Relaxed structures from a DFT study of interstitial H near the interface of GeO2 on Ge(001)

They can include metastable forms and reference structures, such as a clean host or a free molecule. Learned potentials proposed many of the starting structures, and made any amorphous part.

A periodic cell (Ge124H7O63, charge +1), relaxed in r2SCAN:
194
Lattice="11.3532 0 0 0 11.3532 0 0.4811 -0.3806 28.5721" pbc="T T T"
O 5.019 4.835 0.103
H 4.367 9.293 0.063
O 5.793 0.584 0.581
O 3.167 2.841 0.819
O 8.582 8.245 0.785
H 11.15 5.444 1.012
Ge 7.217 1.383 1.309
Ge 2.044 7.453 1.284
Ge 9.767 9.49 1.303
Ge 1.978 1.665 1.442
Ge 4.288 4.041 1.508
Ge 10.189 4.375 1.527
Ge 3.875 9.186 1.488
Ge 7.458 7.127 1.655
Ge 0.204 8.416 2.647
Ge 8.613 11.207 2.643
Ge 2.956 5.651 2.743
Ge 3.064 11.197 2.705
Ge 0.19 2.77 2.754
Ge 5.925 2.806 2.826
Ge 5.746 8.373 2.858
Ge 8.752 5.614 3.022
Ge 10.079 1.282 4.083
Ge 1.531 9.898 4.143
Ge 4.5 1.276 4.155
Ge 1.562 4.218 4.189
Ge 7.199 9.881 4.167
Ge 7.268 4.188 4.311
Ge 4.406 6.926 4.274
Ge 10.227 7.067 4.26
Ge 3.033 2.748 5.528
Ge 8.718 2.71 5.594
Ge 2.97 8.442 5.575
Ge 8.69 8.481 5.563
Ge 0.123 11.277 5.583
Ge 5.867 -0.074 5.654
Ge 0.212 5.607 5.679
Ge 5.824 5.566 5.708
Ge 1.58 1.357 6.96
Ge 10.111 4.161 7.022
Ge 7.282 7.051 7.003
Ge 4.413 9.845 7.006
Ge 10.079 9.87 7.04
Ge 7.297 1.335 7.056
Ge 4.406 4.125 7.063
Ge 1.616 7.028 7.071
Ge 2.992 -0.066 8.383
Ge 0.192 2.759 8.429
Ge 8.681 5.608 8.401
Ge 0.156 8.437 8.444
Ge 5.85 8.445 8.431
Ge 8.691 -0.074 8.488
Ge 5.86 2.741 8.46
Ge 3.02 5.588 8.479
Ge 4.402 1.327 9.837
Ge 7.274 4.213 9.834
Ge 1.606 9.864 9.819
Ge 10.137 1.351 9.874
Ge 1.582 4.167 9.886
Ge 4.459 7.019 9.872
Ge 10.083 7.003 9.855
Ge 7.249 9.857 9.885
Ge 8.718 2.829 11.236
Ge 0.219 -0.093 11.256
Ge 5.787 -0.084 11.27
Ge 3.023 2.745 11.291
Ge 5.861 5.593 11.29
Ge 11.501 5.594 11.279
Ge 8.67 8.419 11.287
Ge 3.025 8.463 11.252
Ge 7.214 1.432 12.554
Ge 1.593 7.04 12.637
Ge 10.156 9.833 12.647
Ge 1.63 1.29 12.714
Ge 4.421 4.196 12.712
Ge 10.11 4.194 12.747
Ge 7.248 7.007 12.733
Ge 4.394 9.864 12.753
Ge 8.681 0.015 13.83
Ge 11.584 2.723 14.085
Ge 5.86 2.78 14.107
Ge 2.965 5.63 14.083
Ge 5.796 8.424 14.149
Ge 11.577 8.408 14.124
Ge 8.688 5.638 14.171
Ge 3.001 -0.099 14.258
Ge 7.395 9.91 15.257
Ge 10.082 1.273 15.361
Ge 1.617 4.165 15.509
Ge 4.483 1.361 15.602
Ge 7.257 4.196 15.559
Ge 4.312 7.022 15.611
Ge 10.182 6.997 15.589
Ge 1.531 9.823 15.72
Ge 9.177 8.98 16.603
Ge 6.117 -0.043 16.745
Ge 8.921 2.881 16.755
Ge 10.884 10.809 16.752
Ge 3.319 3.088 16.935
Ge 11.325 5.275 16.922
Ge 5.653 5.47 16.914
Ge 2.81 8.275 17.22
O 10.049 4.111 17.288
H 5.316 9.989 17.274
O 4.489 4.284 17.553
H 6.753 0.474 18.026
O 6.336 6.486 18.213
O 8.367 8.869 18.194
O 8.428 2.143 18.296
H 0.527 5.558 18.295
O 10.846 0.199 18.377
O 2.559 2.454 18.403
O 2.012 7.327 18.553
Ge 4.387 9.492 18.642
O 4.059 -0.256 19.233
O 10.618 7.474 19.314
O 6.794 3.931 19.575
O 1.113 9.675 19.606
Ge 9.173 8.423 19.678
O 5.498 8.721 19.742
Ge 8.288 3.009 19.803
Ge 6.36 7.183 19.817
Ge 0.899 7.943 19.788
Ge 11.123 10.777 19.911
Ge 2.647 2.956 20.076
O 9.707 3.961 20.125
O 3.898 4.144 20.303
O 1.172 3.766 20.486
O 7.955 7.489 20.487
O 9.75 9.85 20.517
Ge 5.553 4.373 20.751
Ge 4.045 0.245 20.924
O 11.606 0.666 20.992
O 5.66 6.1 20.998
O 2.912 1.546 21.068
O 8.105 1.903 21.141
O 5.676 0.71 21.294
Ge 10.991 3.87 21.307
O 1.219 7.564 21.456
O 3.583 10.184 21.818
Ge 6.656 1.895 22.121
O 10.889 5.405 22.086
O 5.94 3.494 22.209
O 10.713 2.709 22.568
O 5.725 8.384 22.581
Ge 11.274 1.061 22.665
Ge 0.42 6.712 22.787
O 10.072 -0.032 23.238
Ge 4.462 9.478 23.159
O 3.417 2.834 23.605
O 10.446 7.556 23.6
O 1.32 0.959 23.704
O 7.064 1.488 23.743
O 7.72 6.403 23.73
Ge 6.136 7.162 23.801
O 1.719 6.254 23.867
H 3.949 3.53 24.012
O 4.683 6.139 23.975
O 3.238 8.629 24.066
O 5.058 10.841 24.076
Ge 3.194 6.945 24.544
Ge 6.592 0.071 24.646
Ge 2.122 2.23 24.605
Ge 9.256 6.727 24.623
O 7.949 10.32 24.631
Ge 9.547 -0.302 24.895
O 0.997 3.535 24.873
O 10.083 5.258 25.102
O 6.044 8.249 25.186
O 10.515 9.763 25.539
H 9.523 0.953 25.742
O 2.828 1.52 26.035
Ge 11.265 4.311 25.985
O 8.754 7.638 26.044
O 6.42 0.666 26.279
O 3.095 6.74 26.276
Ge 7.111 8.027 26.543
O 1.72 10.182 26.482
O 10.396 3.014 26.794
O 0.457 7.724 26.924
Ge 11.542 9.444 26.889
Ge 2.668 0.15 27.09
O 0.9 5.1 27.205
O 6.4 6.618 27.282
Ge 1.752 6.636 27.429
O 6.933 9.469 27.515
O 4.209 10.763 27.466
O 8.137 4.374 27.645
Ge 5.946 10.941 27.561
Ge 9.365 3.239 28.208
Ge 6.96 5.422 28.438
O 10.807 9.934 28.405
O 1.787 0.651 28.515
O 8.605 1.669 28.508

A periodic cell (Ge124H7O63, net moment 1 μB), relaxed in r2SCAN:
194
Lattice="11.3532 0 0 0 11.3532 0 0.4811 -0.3806 28.5721" pbc="T T T"
H 4.34 9.284 0.046
O 5.036 4.79 0.095
O 5.776 0.587 0.57
O 3.162 2.832 0.803
O 8.575 8.234 0.77
H 11.142 5.436 1.021
Ge 7.198 1.38 1.313
Ge 2.022 7.446 1.302
Ge 9.754 9.485 1.288
Ge 1.972 1.659 1.434
Ge 4.282 4.026 1.506
Ge 10.184 4.364 1.533
Ge 3.864 9.175 1.477
Ge 7.458 7.12 1.658
Ge 8.605 11.201 2.635
Ge 2.952 5.639 2.74
Ge 0.188 8.419 2.652
Ge 3.058 11.189 2.694
Ge 0.188 2.757 2.753
Ge 5.912 2.797 2.836
Ge 5.74 8.366 2.847
Ge 8.748 5.605 3.024
Ge 10.079 1.269 4.077
Ge 1.53 9.895 4.138
Ge 4.494 1.259 4.157
Ge 1.564 4.205 4.189
Ge 7.196 9.869 4.163
Ge 7.268 4.177 4.311
Ge 4.41 6.915 4.264
Ge 10.224 7.058 4.261
Ge 3.034 2.734 5.53
Ge 8.724 2.7 5.588
Ge 2.976 8.435 5.558
Ge 8.69 8.471 5.563
Ge 0.125 11.269 5.582
Ge 0.219 5.6 5.677
Ge 5.827 5.558 5.705
Ge 5.867 11.266 5.655
Ge 1.585 1.343 6.962
Ge 7.306 1.323 7.046
Ge 10.121 4.149 7.019
Ge 7.289 7.036 7.004
Ge 4.414 9.827 7.007
Ge 10.086 9.858 7.035
Ge 4.414 4.113 7.058
Ge 1.632 7.025 7.057
Ge 2.994 -0.084 8.389
Ge 0.204 2.749 8.43
Ge 8.695 5.595 8.402
Ge 0.174 8.427 8.432
Ge 5.861 8.43 8.432
Ge 8.698 -0.085 8.48
Ge 5.872 2.726 8.451
Ge 3.031 5.583 8.464
Ge 4.422 1.306 9.828
Ge 7.288 4.191 9.831
Ge 10.113 6.994 9.841
Ge 1.604 9.851 9.834
Ge 10.15 1.334 9.867
Ge 1.605 4.163 9.874
Ge 4.472 6.999 9.87
Ge 7.265 9.844 9.881
Ge 8.733 2.801 11.233
Ge 0.211 -0.102 11.277
Ge 5.799 -0.107 11.268
Ge 3.049 2.735 11.269
Ge 5.88 5.571 11.286
Ge 11.527 5.585 11.267
Ge 8.707 8.413 11.269
Ge 3.046 8.45 11.25
Ge 7.238 1.396 12.555
Ge 1.62 7.02 12.631
Ge 1.663 1.287 12.69
Ge 4.458 4.154 12.714
Ge 10.136 4.176 12.724
Ge 7.284 7.001 12.692
Ge 10.145 9.829 12.69
Ge 4.412 9.847 12.761
Ge 8.634 -0.018 13.912
Ge 0.257 2.707 14.061
Ge 5.903 2.728 14.122
Ge 3.017 5.609 14.062
Ge 8.704 5.619 14.126
Ge 0.272 8.417 14.117
Ge 5.834 8.384 14.12
Ge 2.994 -0.116 14.247
Ge 10.122 1.259 15.359
Ge 7.304 9.89 15.36
Ge 1.651 4.152 15.478
Ge 7.318 4.167 15.549
Ge 10.195 6.99 15.517
Ge 4.537 1.276 15.6
Ge 4.33 7.033 15.576
Ge 1.634 9.741 15.754
Ge 9.189 8.958 16.566
Ge 10.944 10.758 16.695
Ge 9.031 2.912 16.77
Ge 5.677 5.455 16.834
Ge 3.378 3.048 16.863
Ge 11.38 5.322 16.859
Ge 5.939 11.12 16.958
Ge 2.772 8.07 17.331
O 10.175 4.117 17.365
O 4.505 4.279 17.509
H 6.798 0.56 17.944
H 0.645 5.789 18.162
O 6.448 6.394 18.153
O 8.451 8.78 18.185
Ge 4.597 9.488 18.239
O 10.839 0.164 18.328
O 8.521 2.165 18.308
O 2.698 2.325 18.348
O 2.241 7.381 19.043
H 2.637 10.414 19.434
O 3.586 10.748 19.365
O 6.669 3.818 19.496
O 10.73 7.535 19.466
O 5.513 8.71 19.561
Ge 6.368 7.184 19.711
Ge 9.207 8.391 19.703
O 1.122 9.802 19.745
Ge 8.218 3.014 19.787
Ge 11.03 10.83 19.906
Ge 2.57 2.915 19.98
Ge 0.981 8.041 20.028
O 0.988 3.589 20.199
O 3.756 4.147 20.314
O 9.511 4.085 20.255
O 7.942 7.472 20.469
O 9.689 9.877 20.519
Ge 5.449 4.366 20.647
O 5.628 6.086 20.881
Ge 3.889 0.195 20.996
O 11.405 0.776 20.971
O 2.772 1.508 21.023
O 5.547 0.674 21.124
O 8.008 1.854 21.086
Ge 10.961 3.922 21.218
O 1.136 7.907 21.764
O 11.162 5.508 21.851
Ge 6.53 1.854 22.013
O 3.44 10.214 21.993
O 5.816 3.451 22.104
O 10.733 2.847 22.572
O 5.61 8.342 22.599
Ge 11.17 1.157 22.658
Ge 0.393 6.768 22.868
Ge 4.382 9.437 23.248
O 9.945 0.111 23.272
O 3.357 2.78 23.546
O 6.91 1.46 23.648
O 10.316 7.479 23.612
O 1.218 0.974 23.691
O 7.626 6.332 23.763
Ge 6.056 7.119 23.811
H 3.908 3.48 23.918
O 4.61 6.094 24.004
O 1.631 6.246 23.994
O 5.007 10.803 24.133
O 3.19 8.593 24.193
Ge 6.545 0.073 24.634
Ge 2.076 2.212 24.583
Ge 3.14 6.898 24.625
O 7.906 10.331 24.632
Ge 9.162 6.656 24.654
Ge 9.5 -0.289 24.924
O 1.007 3.547 24.909
O 10.024 5.191 25.08
O 5.997 8.218 25.189
O 10.502 9.761 25.489
H 9.463 0.909 25.849
O 2.811 1.495 25.993
Ge 11.228 4.291 25.993
O 8.698 7.603 26.06
O 6.401 0.69 26.265
O 3.081 6.663 26.352
O 1.693 10.185 26.468
Ge 7.056 8.013 26.555
O 10.374 2.981 26.794
O 11.804 7.72 26.878
Ge 11.517 9.437 26.856
Ge 2.646 0.147 27.077
O 0.811 5.105 27.233
O 6.353 6.615 27.316
O 4.192 10.767 27.447
Ge 1.703 6.62 27.468
O 6.906 9.48 27.489
Ge 5.927 10.958 27.547
O 8.148 4.394 27.634
Ge 9.353 3.236 28.214
Ge 6.954 5.411 28.45
O 10.775 9.919 28.37
O 1.772 0.66 28.499
O 8.57 1.677 28.505

A periodic cell (Ge124H7O63, net moment 1 μB), relaxed in r2SCAN:
194
Lattice="11.3532 0 0 0 11.3532 0 0.4811 -0.3806 28.5721" pbc="T T T"
O 5.028 4.803 0.094
H 4.353 9.266 0.055
O 5.765 0.567 0.576
O 3.159 2.838 0.795
O 8.572 8.235 0.763
H 11.132 5.423 1.006
Ge 7.185 1.37 1.313
Ge 2.02 7.453 1.307
Ge 9.745 9.494 1.275
Ge 1.972 1.662 1.424
Ge 4.277 4.031 1.502
Ge 10.178 4.361 1.546
Ge 3.865 9.175 1.484
Ge 7.456 7.123 1.657
Ge 0.182 8.428 2.645
Ge 8.599 11.2 2.637
Ge 2.948 5.641 2.741
Ge 3.056 11.193 2.689
Ge 0.189 2.754 2.754
Ge 5.907 2.799 2.832
Ge 5.74 8.364 2.853
Ge 8.745 5.611 3.028
Ge 10.076 1.269 4.079
Ge 1.526 9.901 4.135
Ge 4.49 1.262 4.155
Ge 1.561 4.204 4.191
Ge 7.194 9.867 4.167
Ge 7.263 4.178 4.311
Ge 4.407 6.914 4.268
Ge 10.222 7.065 4.26
Ge 3.031 2.733 5.532
Ge 8.719 2.701 5.589
Ge 2.97 8.437 5.556
Ge 8.687 8.47 5.568
Ge 0.121 11.269 5.584
Ge 0.215 5.602 5.676
Ge 5.823 5.555 5.709
Ge 5.863 11.267 5.653
Ge 1.581 1.343 6.966
Ge 7.301 1.321 7.047
Ge 10.117 4.151 7.019
Ge 7.285 7.035 7.008
Ge 4.411 9.829 7.006
Ge 10.083 9.857 7.04
Ge 4.41 4.109 7.062
Ge 1.63 7.026 7.057
Ge 2.991 -0.085 8.392
Ge 0.201 2.752 8.432
Ge 8.69 5.593 8.406
Ge 0.169 8.422 8.435
Ge 5.856 8.431 8.434
Ge 8.693 -0.087 8.482
Ge 5.866 2.72 8.455
Ge 3.025 5.58 8.464
Ge 4.411 1.308 9.838
Ge 7.284 4.184 9.832
Ge 10.107 6.992 9.847
Ge 1.605 9.842 9.835
Ge 10.149 1.33 9.865
Ge 1.599 4.168 9.881
Ge 4.469 6.994 9.868
Ge 7.26 9.844 9.887
Ge 8.733 2.796 11.232
Ge 0.213 -0.107 11.27
Ge 5.786 -0.111 11.275
Ge 3.036 2.74 11.282
Ge 5.876 5.566 11.284
Ge 11.518 5.583 11.277
Ge 3.041 8.435 11.254
Ge 8.697 8.409 11.277
Ge 7.237 1.393 12.551
Ge 1.611 7.013 12.649
Ge 1.652 1.282 12.698
Ge 4.449 4.165 12.724
Ge 10.129 4.169 12.734
Ge 7.276 6.989 12.697
Ge 10.152 9.827 12.682
Ge 4.406 9.826 12.764
Ge 8.636 -0.03 13.896
Ge 11.581 2.681 14.077
Ge 5.917 2.751 14.114
Ge 3.01 5.612 14.097
Ge 8.697 5.612 14.135
Ge 5.809 8.349 14.128
Ge 0.271 8.423 14.13
Ge 2.969 -0.148 14.239
Ge 7.33 9.843 15.313
Ge 10.073 1.258 15.382
Ge 4.591 1.209 15.529
Ge 1.618 4.135 15.494
Ge 10.198 6.982 15.519
Ge 7.3 4.193 15.583
Ge 4.263 7.075 15.636
Ge 1.6 9.752 15.794
Ge 9.189 8.938 16.579
Ge 3.44 3.006 16.746
Ge 10.907 10.774 16.726
Ge 8.996 2.917 16.815
Ge 11.366 5.32 16.887
Ge 5.633 5.488 16.854
Ge 6.002 11.08 16.895
O 10.169 4.107 17.385
Ge 2.773 8.191 17.426
O 4.503 4.215 17.481
H 6.852 0.585 17.836
H 0.635 5.794 18.185
O 6.33 6.431 18.2
O 8.42 8.722 18.177
O 10.785 0.216 18.338
Ge 4.567 9.669 18.305
O 2.856 2.165 18.415
O 8.499 2.217 18.38
H 3.198 1.228 18.52
O 2.151 7.378 19.015
O 3.89 -0.215 19.189
O 6.695 3.92 19.554
O 10.652 7.482 19.575
O 5.465 8.807 19.605
Ge 6.277 7.261 19.742
Ge 9.15 8.389 19.725
O 1.009 9.778 19.677
Ge 8.235 3.1 19.849
Ge 10.979 10.829 19.901
Ge 0.919 8.062 20.039
Ge 2.605 2.868 20.114
O 0.982 3.438 20.065
O 3.762 4.139 20.259
O 9.558 4.168 20.273
O 7.863 7.496 20.489
O 9.591 9.915 20.488
Ge 5.444 4.425 20.685
Ge 4.006 0.163 20.898
O 5.517 6.151 20.897
O 11.4 0.754 20.98
O 2.851 1.47 21.102
O 8.039 2.003 21.197
Ge 11.034 3.918 21.17
O 5.619 0.718 21.253
O 11.563 5.448 21.74
O 1.117 7.973 21.78
O 3.556 10.13 21.823
Ge 6.541 1.942 22.099
O 5.781 3.527 22.152
O 10.803 2.873 22.541
O 5.671 8.328 22.596
Ge 11.174 1.165 22.657
Ge 0.427 6.766 22.841
Ge 4.43 9.446 23.173
O 9.915 0.175 23.291
O 3.331 2.833 23.548
O 10.252 7.35 23.489
O 1.217 0.972 23.696
O 6.913 1.554 23.74
O 7.595 6.272 23.791
Ge 6.051 7.109 23.826
H 3.856 3.548 23.93
O 4.583 6.117 24.017
O 1.603 6.328 24.062
O 3.222 8.641 24.137
O 5.02 10.829 24.063
Ge 6.53 0.108 24.635
Ge 2.074 2.212 24.587
Ge 9.146 6.61 24.641
Ge 3.139 6.968 24.636
O 7.893 10.363 24.631
Ge 9.49 -0.274 24.936
O 0.999 3.538 24.924
O 10.018 5.169 25.112
O 6.001 8.223 25.192
O 10.502 9.757 25.454
H 9.469 0.892 25.9
O 2.831 1.473 25.975
Ge 11.239 4.288 26.02
O 8.711 7.612 26.02
O 6.363 0.679 26.279
O 3.086 6.766 26.369
Ge 7.074 8.012 26.546
O 1.676 10.179 26.465
O 10.396 2.979 26.831
Ge 11.492 9.441 26.846
O 11.771 7.724 26.908
Ge 2.643 0.134 27.068
O 0.85 5.114 27.23
O 6.38 6.604 27.295
Ge 1.704 6.649 27.474
O 6.919 9.472 27.492
O 4.178 10.736 27.453
O 8.148 4.38 27.644
Ge 5.915 10.934 27.554
Ge 9.349 3.223 28.233
O 10.736 9.938 28.35
Ge 6.958 5.409 28.449
O 1.772 0.664 28.488
O 8.561 1.663 28.506

A periodic cell (Ge124H7O63, charge +1), relaxed in r2SCAN:
194
Lattice="11.3532 0 0 0 11.3532 0 0.4811 -0.3806 28.5721" pbc="T T T"
O 5.006 4.821 0.097
H 4.343 9.29 0.055
O 5.784 0.568 0.58
O 3.156 2.822 0.814
O 8.567 8.223 0.773
H 11.145 5.425 1.032
Ge 7.205 1.371 1.312
Ge 2.024 7.437 1.288
Ge 9.753 9.468 1.289
Ge 1.968 1.648 1.446
Ge 4.275 4.025 1.503
Ge 10.177 4.354 1.527
Ge 3.859 9.17 1.483
Ge 7.444 7.11 1.653
Ge 0.183 8.398 2.649
Ge 8.6 11.186 2.637
Ge 2.939 5.63 2.742
Ge 3.049 11.177 2.708
Ge 0.174 2.746 2.755
Ge 5.907 2.788 2.829
Ge 5.729 8.354 2.854
Ge 8.734 5.591 3.019
Ge 10.064 1.257 4.083
Ge 1.515 9.876 4.145
Ge 4.486 1.254 4.158
Ge 1.547 4.196 4.191
Ge 7.184 9.86 4.165
Ge 7.253 4.167 4.313
Ge 4.39 6.905 4.272
Ge 10.209 7.044 4.259
Ge 3.016 2.723 5.531
Ge 8.702 2.686 5.595
Ge 2.954 8.418 5.575
Ge 8.671 8.456 5.564
Ge 0.106 11.252 5.586
Ge 5.807 5.543 5.708
Ge 0.195 5.583 5.68
Ge 5.85 11.254 5.657
Ge 1.564 1.33 6.964
Ge 10.096 4.136 7.026
Ge 7.264 7.025 7.006
Ge 4.393 9.819 7.013
Ge 10.061 9.844 7.041
Ge 7.282 1.31 7.056
Ge 4.39 4.101 7.064
Ge 1.599 7.003 7.072
Ge 2.968 -0.096 8.393
Ge 0.176 2.73 8.434
Ge 8.663 5.58 8.406
Ge 5.833 8.416 8.437
Ge 11.491 8.41 8.446
Ge 8.673 -0.1 8.49
Ge 5.844 2.714 8.461
Ge 3.003 5.562 8.479
Ge 4.388 1.295 9.838
Ge 7.257 4.181 9.841
Ge 1.575 9.835 9.835
Ge 10.121 1.322 9.878
Ge 1.571 4.138 9.888
Ge 4.441 6.988 9.876
Ge 10.065 6.979 9.856
Ge 7.233 9.83 9.888
Ge 8.701 2.791 11.242
Ge 5.77 -0.115 11.275
Ge 11.535 -0.125 11.281
Ge 3.013 2.713 11.292
Ge 5.841 5.558 11.295
Ge 11.485 5.565 11.273
Ge 3.009 8.435 11.256
Ge 8.655 8.396 11.292
Ge 7.2 1.393 12.564
Ge 1.576 7.005 12.632
Ge 1.62 1.259 12.712
Ge 4.416 4.147 12.725
Ge 10.097 4.165 12.74
Ge 7.228 6.982 12.726
Ge 10.107 9.813 12.689
Ge 4.375 9.836 12.759
Ge 8.602 -0.031 13.904
Ge 5.861 2.729 14.13
Ge 11.57 2.69 14.078
Ge 2.948 5.584 14.07
Ge 11.566 8.381 14.119
Ge 8.669 5.61 14.152
Ge 5.777 8.389 14.15
Ge 2.99 -0.117 14.266
Ge 10.07 1.249 15.361
Ge 7.282 9.884 15.361
Ge 1.61 4.124 15.505
Ge 4.508 1.289 15.633
Ge 7.269 4.162 15.561
Ge 4.29 6.98 15.582
Ge 10.158 6.972 15.563
Ge 1.544 9.775 15.712
Ge 9.149 8.953 16.585
Ge 10.879 10.764 16.72
Ge 8.968 2.889 16.768
Ge 3.342 3.047 16.909
Ge 11.34 5.284 16.892
Ge 5.651 5.445 16.883
Ge 6 -0.158 16.954
Ge 2.942 8.337 17.216
O 10.112 4.093 17.349
O 4.476 4.275 17.549
H 6.889 0.651 17.894
H 0.588 5.673 18.224
O 6.393 6.458 18.159
O 8.41 8.86 18.213
O 8.471 2.147 18.308
Ge 4.718 9.623 18.324
O 10.816 0.159 18.354
O 2.662 2.35 18.403
O 2.156 7.455 18.625
O 10.727 7.559 19.308
O 3.64 10.813 19.41
O 6.701 3.87 19.519
H 2.7 10.459 19.457
O 5.521 8.736 19.631
Ge 6.384 7.204 19.742
Ge 9.22 8.405 19.686
O 1.174 9.797 19.684
Ge 8.226 3.014 19.791
Ge 1 8.03 19.816
Ge 11.077 10.818 19.92
Ge 2.596 2.958 20.036
O 9.566 4.043 20.194
O 1.053 3.697 20.302
O 3.801 4.177 20.332
O 7.982 7.459 20.458
O 9.77 9.832 20.555
Ge 5.487 4.391 20.692
O 5.652 6.116 20.917
O 11.5 0.746 20.98
Ge 3.915 0.246 21.071
O 2.799 1.555 21.079
O 8.029 1.867 21.099
O 5.574 0.714 21.16
Ge 10.953 3.916 21.248
O 1.262 7.689 21.505
O 10.97 5.488 21.947
O 3.456 10.237 22.017
Ge 6.571 1.881 22.056
O 5.865 3.482 22.142
O 10.719 2.803 22.564
O 5.653 8.385 22.585
Ge 11.221 1.136 22.666
Ge 0.449 6.752 22.771
O 10.008 0.064 23.253
Ge 4.419 9.454 23.263
O 3.404 2.797 23.592
O 10.45 7.553 23.585
O 1.271 0.986 23.696
O 6.958 1.483 23.683
O 7.717 6.415 23.691
O 1.727 6.228 23.843
Ge 6.125 7.154 23.782
H 3.97 3.469 23.994
O 4.689 6.112 23.968
O 5.04 10.836 24.125
O 3.227 8.59 24.185
Ge 2.103 2.231 24.609
Ge 9.251 6.724 24.599
Ge 3.194 6.881 24.572
O 7.939 10.343 24.624
Ge 6.579 0.085 24.654
Ge 9.535 -0.283 24.912
O 1.009 3.555 24.891
O 10.068 5.241 25.051
O 6.045 8.238 25.169
O 10.517 9.768 25.504
H 9.505 0.942 25.801
O 2.816 1.517 26.03
Ge 11.231 4.305 25.977
O 8.75 7.632 26.021
O 6.431 0.686 26.286
O 3.086 6.603 26.29
Ge 7.107 8.017 26.534
O 1.71 10.194 26.459
O 10.359 3 26.767
O 0.488 7.718 26.841
Ge 11.543 9.432 26.857
Ge 2.663 0.146 27.087
O 0.814 5.1 27.23
O 6.397 6.609 27.271
Ge 1.727 6.606 27.435
O 4.21 10.757 27.434
O 6.93 9.468 27.49
O 8.125 4.365 27.639
Ge 5.946 10.942 27.555
Ge 9.351 3.227 28.203
Ge 6.946 5.41 28.435
O 10.802 9.891 28.378
O 1.782 0.631 28.515
O 8.588 1.658 28.507
